Relaxed structures from a DFT study of interstitial Cr inside the layer in free-standing monolayer 2H-WSe2

They can include metastable forms and reference structures, such as a clean host or a free molecule. Learned potentials proposed many of the starting structures, and made any amorphous part.

A slab (CrSe162W81, charge -1, net moment 3 μB), relaxed in r2SCAN+rVV10:
244
Lattice="29.6926 0 0 -14.8463 25.7145 0 0 0 19" pbc="T T F"
Se 0 2.126 7.723
Se -11.355 21.793 7.722
Se 11.357 21.795 7.725
Se 3.297 1.933 7.839
Se 6.6 1.905 7.841
Se 9.903 1.906 7.834
Se 13.199 1.906 7.834
Se 16.495 1.906 7.835
Se 19.792 1.906 7.836
Se 23.094 1.905 7.844
Se 26.396 1.933 7.842
Se -1.668 4.845 7.835
Se 1.669 4.845 7.834
Se 4.958 4.783 7.831
Se 8.252 4.765 7.834
Se 11.55 4.763 7.834
Se 14.847 4.763 7.834
Se 18.144 4.763 7.836
Se 21.442 4.764 7.836
Se 24.736 4.782 7.834
Se 6.604 7.628 7.834
Se 9.901 7.619 7.834
Se 13.199 7.618 7.834
Se 16.496 7.618 7.835
Se 19.793 7.619 7.835
Se 23.09 7.628 7.836
Se -3.308 7.658 7.832
Se 0 7.665 7.83
Se 3.308 7.658 7.83
Se -4.95 10.488 7.833
Se -1.65 10.497 7.833
Se 1.651 10.497 7.832
Se 4.951 10.488 7.831
Se 8.249 10.476 7.833
Se 11.549 10.474 7.834
Se 14.847 10.474 7.835
Se 18.146 10.473 7.835
Se 21.445 10.475 7.835
Se -6.588 13.325 7.833
Se -3.294 13.336 7.833
Se 0.001 13.34 7.832
Se 3.295 13.336 7.832
Se 6.59 13.326 7.832
Se 9.893 13.324 7.834
Se 13.197 13.328 7.835
Se 16.497 13.328 7.836
Se 19.801 13.324 7.836
Se -8.218 16.163 7.831
Se -4.93 16.179 7.833
Se -1.643 16.187 7.832
Se 1.644 16.187 7.832
Se 4.931 16.179 7.832
Se 8.219 16.163 7.831
Se 11.534 16.173 7.833
Se 14.847 16.189 7.843
Se 18.16 16.172 7.833
Se -9.834 18.989 7.835
Se -6.558 19.024 7.83
Se -3.28 19.037 7.832
Se 0.001 19.042 7.832
Se 3.281 19.038 7.832
Se 6.56 19.025 7.831
Se 9.836 18.99 7.835
Se 13.171 19.035 7.84
Se 16.522 19.035 7.84
Se -8.166 21.879 7.834
Se -4.91 21.892 7.83
Se -1.638 21.9 7.832
Se 1.639 21.9 7.832
Se 4.912 21.893 7.831
Se 8.168 21.88 7.836
Se -9.874 24.745 7.839
Se 9.875 24.745 7.842
Se -6.576 24.758 7.831
Se -3.288 24.761 7.834
Se 0.001 24.763 7.834
Se 3.29 24.761 7.835
Se 6.577 24.759 7.834
Se 14.847 21.9 7.902
Se -13.194 24.764 7.9
Se 13.193 24.764 7.903
W 3.348 0.028 9.498
W 9.911 0 9.499
W 13.202 0.001 9.499
W 16.492 0.002 9.5
W 19.783 0 9.501
W 26.345 0.028 9.501
W 0.001 0.444 9.5
W 4.949 2.882 9.498
W 8.255 2.86 9.498
W 11.551 2.859 9.499
W 14.847 2.859 9.5
W 18.143 2.859 9.5
W 21.439 2.86 9.501
W 24.744 2.882 9.502
W -1.635 2.951 9.501
W 1.636 2.951 9.499
W 6.606 5.725 9.498
W 9.901 5.716 9.499
W 13.199 5.715 9.499
W 16.495 5.715 9.5
W 19.792 5.716 9.501
W 23.088 5.725 9.501
W -3.322 5.767 9.501
W 0.001 5.778 9.5
W 3.323 5.767 9.499
W -4.955 8.592 9.501
W -1.653 8.603 9.5
W 1.654 8.603 9.5
W 4.957 8.592 9.499
W 8.253 8.575 9.499
W 11.549 8.57 9.499
W 14.847 8.57 9.5
W 18.144 8.57 9.5
W 21.441 8.575 9.501
W -6.597 11.428 9.501
W -3.3 11.439 9.501
W 0.001 11.443 9.5
W 3.301 11.439 9.5
W 6.599 11.429 9.499
W 9.897 11.423 9.499
W 13.197 11.424 9.5
W 16.497 11.424 9.5
W 19.797 11.423 9.501
W -8.233 14.269 9.501
W -4.94 14.279 9.501
W -1.646 14.287 9.5
W 1.647 14.287 9.5
W 4.941 14.279 9.5
W 8.234 14.269 9.5
W 11.542 14.274 9.5
W 14.847 14.278 9.5
W 18.152 14.274 9.501
W -9.863 17.096 9.5
W -6.572 17.124 9.5
W -3.285 17.135 9.5
W 0.001 17.139 9.5
W 3.287 17.135 9.5
W 6.573 17.124 9.5
W 9.864 17.096 9.5
W 13.175 17.13 9.5
W 16.519 17.13 9.501
W 14.847 19.943 9.5
W -11.458 19.964 9.5
W -8.192 19.968 9.5
W -4.919 19.987 9.5
W -1.639 19.996 9.5
W 1.641 19.996 9.5
W 4.92 19.987 9.5
W 8.193 19.968 9.501
W 11.459 19.965 9.501
W -12.811 22.635 9.498
W 12.813 22.635 9.501
W -9.822 22.797 9.498
W 9.823 22.797 9.502
W -6.541 22.851 9.499
W -3.277 22.853 9.499
W 0.001 22.857 9.5
W 3.278 22.853 9.5
W 6.542 22.851 9.501
Cr 14.847 23.809 9.499
W -8.225 25.701 9.498
W 8.227 25.701 9.501
Se 14.848 21.9 11.097
Se -13.192 24.764 11.097
Se 13.195 24.764 11.098
Se 3.298 1.933 11.158
Se 6.6 1.905 11.155
Se 9.902 1.906 11.163
Se 13.199 1.906 11.164
Se 16.494 1.906 11.165
Se 19.791 1.906 11.165
Se 23.094 1.905 11.158
Se 26.397 1.933 11.161
Se -1.667 4.845 11.166
Se 1.669 4.844 11.165
Se 4.958 4.782 11.166
Se 8.252 4.764 11.163
Se 11.549 4.763 11.164
Se 14.847 4.762 11.165
Se 18.144 4.763 11.165
Se 21.441 4.764 11.166
Se 24.736 4.783 11.168
Se 6.604 7.628 11.164
Se 9.901 7.619 11.164
Se 13.198 7.618 11.165
Se 16.495 7.618 11.165
Se 19.793 7.619 11.166
Se 23.09 7.628 11.166
Se -3.307 7.658 11.17
Se 0.001 7.665 11.17
Se 3.309 7.658 11.168
Se -4.95 10.488 11.169
Se -1.649 10.497 11.168
Se 1.651 10.497 11.168
Se 4.952 10.488 11.167
Se 8.249 10.475 11.165
Se 11.548 10.473 11.165
Se 14.847 10.473 11.165
Se 18.145 10.473 11.166
Se 21.444 10.475 11.167
Se -6.588 13.326 11.169
Se -3.293 13.336 11.168
Se 0.001 13.34 11.168
Se 3.295 13.336 11.168
Se 6.59 13.325 11.167
Se 9.893 13.324 11.164
Se 13.197 13.328 11.164
Se 16.497 13.328 11.165
Se 19.801 13.324 11.166
Se -8.218 16.163 11.17
Se -4.93 16.179 11.168
Se -1.643 16.187 11.168
Se 1.644 16.187 11.168
Se 4.931 16.179 11.168
Se 8.219 16.163 11.169
Se 11.534 16.172 11.167
Se 14.847 16.189 11.157
Se 18.16 16.172 11.168
Se -9.834 18.99 11.165
Se -6.558 19.025 11.17
Se -3.28 19.038 11.168
Se 0.001 19.042 11.168
Se 3.281 19.037 11.168
Se 6.559 19.024 11.17
Se 9.836 18.989 11.166
Se 13.172 19.035 11.16
Se 16.523 19.035 11.16
Se -8.166 21.88 11.164
Se -4.91 21.893 11.168
Se -1.638 21.901 11.168
Se 1.639 21.9 11.168
Se 4.911 21.893 11.17
Se 8.167 21.879 11.166
Se -9.873 24.745 11.158
Se 9.875 24.745 11.161
Se -6.576 24.759 11.166
Se -3.288 24.762 11.164
Se 0 24.763 11.166
Se 3.289 24.761 11.165
Se 6.577 24.759 11.168
Se 0.001 2.126 11.277
Se -11.355 21.795 11.276
Se 11.356 21.793 11.278

A slab (CrSe72W36, charge -2, net moment 2 μB), relaxed in rev-vdW-DF2:
109
Lattice="19.8263 0 0 -9.9132 17.1701 0 0 0 19" pbc="T T F"
Se -1.677 4.964 7.736
Se 1.656 4.977 7.732
Se -4.787 16.111 7.718
Se 4.82 16.14 7.725
Se 6.585 1.892 7.824
Se 9.906 1.905 7.817
Se 13.221 1.9 7.82
Se -0.044 2.168 7.791
Se 4.929 4.755 7.827
Se 8.249 4.758 7.826
Se 11.568 4.76 7.825
Se 14.881 4.768 7.824
Se 6.606 7.623 7.82
Se 9.91 7.62 7.82
Se 13.214 7.624 7.818
Se -3.324 7.693 7.812
Se -0.007 7.724 7.818
Se 3.321 7.694 7.814
Se -4.95 10.492 7.809
Se -1.641 10.516 7.804
Se 1.652 10.517 7.806
Se 4.96 10.504 7.811
Se 8.257 10.481 7.824
Se 11.572 10.477 7.822
Se -6.554 13.314 7.814
Se -3.255 13.309 7.808
Se 0.007 13.35 7.806
Se 3.275 13.328 7.813
Se 6.577 13.346 7.817
Se 9.913 13.323 7.816
Se -8.159 16.102 7.8
Se -1.615 16.199 7.817
Se 1.629 16.205 7.817
Se 3.207 1.825 7.915
Se 16.563 1.849 7.911
Se 8.209 16.184 7.867
W 1.199 0.684 9.5
Cr 18.625 0.708 9.5
W 4.93 2.84 9.5
W 8.248 2.844 9.5
W 11.558 2.849 9.5
W 14.867 2.853 9.5
W -1.685 3.207 9.5
W 1.614 3.241 9.5
W 6.589 5.715 9.5
W 9.909 5.714 9.5
W 13.223 5.722 9.5
W -3.298 5.807 9.5
W -0.014 5.835 9.5
W 3.296 5.802 9.5
W -4.97 8.606 9.5
W -1.667 8.644 9.5
W 1.66 8.64 9.5
W 4.968 8.611 9.5
W 8.258 8.57 9.5
W 11.565 8.571 9.5
W -6.58 11.427 9.5
W -3.286 11.427 9.5
W 3.296 11.437 9.5
W 6.592 11.445 9.5
W 9.917 11.427 9.5
W 0.005 11.458 9.5
W 8.255 14.227 9.5
W 11.601 14.2 9.5
W -4.866 14.272 9.5
W -1.628 14.285 9.5
W 1.635 14.293 9.5
W 4.889 14.302 9.5
W -6.319 16.877 9.5
W 6.353 16.955 9.5
W -3.269 17.126 9.5
W 3.279 17.134 9.5
W 0.002 17.167 9.5
Se 3.207 1.825 11.085
Se 16.563 1.849 11.089
Se 8.209 16.184 11.133
Se 6.585 1.892 11.176
Se 9.906 1.905 11.183
Se 13.221 1.9 11.18
Se -0.044 2.168 11.209
Se 4.93 4.755 11.173
Se 8.249 4.758 11.174
Se 11.568 4.76 11.175
Se 14.881 4.768 11.176
Se 6.606 7.623 11.18
Se 9.91 7.62 11.18
Se 13.214 7.624 11.181
Se -3.324 7.693 11.188
Se -0.007 7.724 11.182
Se 3.321 7.694 11.186
Se -4.95 10.492 11.191
Se -1.641 10.515 11.196
Se 1.652 10.517 11.193
Se 4.96 10.504 11.188
Se 8.257 10.481 11.176
Se 11.572 10.477 11.178
Se -6.554 13.314 11.186
Se -3.255 13.309 11.192
Se 0.007 13.349 11.194
Se 3.275 13.328 11.186
Se 6.577 13.346 11.183
Se 9.913 13.323 11.184
Se -8.159 16.102 11.2
Se -1.615 16.199 11.183
Se 1.629 16.205 11.183
Se -1.677 4.965 11.264
Se 1.656 4.977 11.268
Se -4.787 16.111 11.282
Se 4.82 16.14 11.274

A slab (CrSe162W81, charge -2, net moment 2 μB), relaxed in r2SCAN+rVV10:
244
Lattice="29.6926 0 0 -14.8463 25.7145 0 0 0 19" pbc="T T F"
Se -9.694 24.635 7.738
Se 6.581 1.883 7.844
Se 9.899 1.898 7.835
Se 13.195 1.903 7.836
Se 16.49 1.903 7.835
Se 19.784 1.9 7.834
Se 23.088 1.891 7.842
Se -0.028 2.168 7.822
Se 4.922 4.756 7.847
Se 8.234 4.753 7.843
Se 11.541 4.758 7.836
Se 14.842 4.76 7.836
Se 18.143 4.76 7.836
Se 21.448 4.759 7.842
Se 24.753 4.774 7.845
Se -1.673 4.968 7.762
Se 1.652 5.003 7.751
Se 6.596 7.625 7.836
Se 9.893 7.615 7.836
Se 13.193 7.615 7.836
Se 16.492 7.616 7.835
Se 19.792 7.617 7.836
Se 23.087 7.632 7.835
Se -3.327 7.709 7.831
Se 3.317 7.712 7.833
Se -0.015 7.751 7.836
Se -4.962 10.518 7.83
Se -1.66 10.55 7.827
Se 1.653 10.545 7.829
Se 4.958 10.517 7.831
Se 8.249 10.479 7.836
Se 11.546 10.472 7.835
Se 14.843 10.471 7.835
Se 18.142 10.472 7.835
Se 21.439 10.481 7.835
Se -6.6 13.342 7.832
Se 6.601 13.345 7.832
Se 9.897 13.33 7.835
Se 13.196 13.327 7.836
Se 16.494 13.326 7.835
Se 19.794 13.327 7.834
Se -3.301 13.363 7.83
Se 0.001 13.371 7.83
Se 3.302 13.363 7.831
Se -8.234 16.173 7.832
Se -4.935 16.186 7.83
Se -1.643 16.201 7.83
Se 1.649 16.203 7.83
Se 4.942 16.193 7.831
Se 8.24 16.184 7.833
Se 11.542 16.182 7.836
Se 14.847 16.182 7.836
Se 18.152 16.175 7.835
Se -9.863 19.006 7.83
Se -6.558 19.011 7.829
Se -3.278 19.037 7.83
Se 0.004 19.046 7.83
Se 3.287 19.042 7.831
Se 6.572 19.027 7.83
Se 9.875 19.026 7.831
Se 13.186 19.035 7.842
Se 16.512 19.028 7.84
Se -11.469 21.842 7.83
Se -8.166 21.827 7.829
Se -4.905 21.878 7.829
Se -1.634 21.894 7.831
Se 1.641 21.897 7.831
Se 4.915 21.886 7.829
Se 8.189 21.858 7.834
Se 11.493 21.875 7.835
Se 14.845 21.875 7.838
Se -13.076 24.643 7.837
Se -6.524 24.73 7.837
Se -3.27 24.749 7.831
Se 6.535 24.741 7.836
Se 9.735 24.676 7.751
Se 0.001 24.757 7.832
Se 3.272 24.752 7.831
Se 3.207 1.826 7.918
Se 26.414 1.856 7.918
Se 13.107 24.711 7.873
W 1.278 0.724 9.5
Cr 28.518 0.669 9.5
W 4.925 2.835 9.5
W 8.241 2.839 9.5
W 21.432 2.847 9.5
W 11.544 2.854 9.5
W 14.842 2.856 9.5
W 18.138 2.855 9.5
W 24.738 2.852 9.5
W -1.695 3.196 9.5
W 1.622 3.268 9.5
W 6.582 5.718 9.5
W 9.891 5.71 9.5
W 13.191 5.71 9.5
W 16.492 5.712 9.5
W 19.792 5.714 9.5
W 23.095 5.73 9.5
W -3.293 5.82 9.5
W 3.294 5.818 9.5
W -0.015 5.861 9.5
W -4.975 8.627 9.5
W 4.967 8.624 9.5
W 8.247 8.572 9.5
W 11.543 8.567 9.5
W 14.843 8.567 9.5
W 18.141 8.569 9.5
W 21.437 8.578 9.5
W -1.678 8.672 9.5
W 1.657 8.664 9.5
W -6.609 11.448 9.5
W 6.606 11.448 9.5
W 9.898 11.427 9.5
W 13.195 11.422 9.5
W 16.493 11.422 9.5
W 19.791 11.426 9.5
W -3.31 11.474 9.5
W -0.003 11.483 9.5
W 3.306 11.471 9.5
W -8.246 14.279 9.5
W -4.948 14.295 9.5
W -1.65 14.309 9.5
W 1.651 14.31 9.5
W 4.95 14.298 9.5
W 8.247 14.285 9.5
W 11.544 14.278 9.5
W 14.846 14.277 9.5
W 18.147 14.273 9.5
W -9.878 17.114 9.5
W -6.577 17.12 9.5
W -3.288 17.14 9.5
W 0.003 17.149 9.5
W 3.294 17.144 9.5
W 6.585 17.132 9.5
W 9.885 17.128 9.5
W 13.193 17.127 9.5
W 16.504 17.123 9.5
W -8.199 19.938 9.5
W -11.495 19.957 9.5
W -4.917 19.977 9.5
W -1.637 19.993 9.5
W 1.643 19.995 9.5
W 4.926 19.986 9.5
W 8.213 19.96 9.5
W 11.509 19.977 9.5
W 14.852 19.979 9.5
W 16.551 22.726 9.5
W -9.778 22.795 9.5
W -6.539 22.813 9.5
W -3.272 22.843 9.5
W 3.277 22.846 9.5
W 6.546 22.828 9.5
W 9.808 22.834 9.5
W 13.168 22.759 9.5
W 0.002 22.852 9.5
W -11.22 25.413 9.5
W 11.268 25.514 9.5
W -8.18 25.659 9.5
W -4.903 25.704 9.5
W -1.639 25.709 9.5
W 1.637 25.71 9.5
W 4.904 25.707 9.5
W 8.189 25.663 9.5
Se 3.207 1.826 11.082
Se 26.414 1.856 11.082
Se 13.107 24.711 11.127
Se 6.581 1.883 11.156
Se 9.899 1.898 11.165
Se 13.195 1.903 11.164
Se 16.49 1.903 11.164
Se 19.784 1.9 11.165
Se 23.088 1.891 11.158
Se -0.028 2.168 11.179
Se 4.922 4.756 11.153
Se 8.234 4.753 11.157
Se 11.541 4.758 11.164
Se 14.842 4.76 11.164
Se 18.143 4.76 11.163
Se 21.449 4.759 11.158
Se 24.753 4.774 11.155
Se -1.673 4.968 11.238
Se 1.652 5.003 11.249
Se 6.596 7.625 11.164
Se 9.893 7.615 11.164
Se 13.193 7.615 11.164
Se 16.492 7.616 11.164
Se 19.792 7.617 11.164
Se 23.087 7.632 11.165
Se -3.327 7.709 11.168
Se 3.317 7.712 11.167
Se -0.015 7.751 11.164
Se -4.962 10.518 11.169
Se -1.66 10.55 11.173
Se 1.653 10.545 11.171
Se 4.958 10.517 11.168
Se 8.249 10.479 11.164
Se 11.546 10.472 11.164
Se 14.843 10.471 11.165
Se 18.142 10.472 11.165
Se 21.439 10.481 11.165
Se -6.6 13.342 11.168
Se 6.601 13.345 11.167
Se 9.897 13.33 11.165
Se 13.196 13.327 11.164
Se 16.494 13.326 11.164
Se 19.794 13.327 11.166
Se -3.301 13.363 11.17
Se 0.001 13.371 11.169
Se 3.302 13.363 11.169
Se -8.234 16.173 11.168
Se -4.935 16.186 11.17
Se -1.643 16.201 11.17
Se 1.649 16.203 11.169
Se 4.942 16.193 11.169
Se 8.24 16.184 11.166
Se 11.542 16.182 11.164
Se 14.847 16.182 11.164
Se 18.152 16.175 11.164
Se -9.863 19.006 11.17
Se -6.558 19.011 11.171
Se -3.278 19.037 11.17
Se 0.004 19.046 11.17
Se 3.287 19.042 11.169
Se 6.572 19.027 11.169
Se 9.875 19.026 11.168
Se 13.186 19.035 11.158
Se 16.512 19.028 11.159
Se -11.469 21.842 11.17
Se -8.166 21.827 11.171
Se -4.905 21.878 11.171
Se -1.634 21.894 11.169
Se 1.641 21.897 11.168
Se 4.915 21.886 11.171
Se 8.189 21.858 11.166
Se 11.493 21.875 11.165
Se 14.845 21.875 11.162
Se -13.076 24.643 11.163
Se -6.524 24.73 11.163
Se -3.27 24.749 11.169
Se 6.535 24.741 11.164
Se 9.735 24.676 11.249
Se 0.001 24.757 11.168
Se 3.272 24.752 11.169
Se -9.694 24.635 11.262
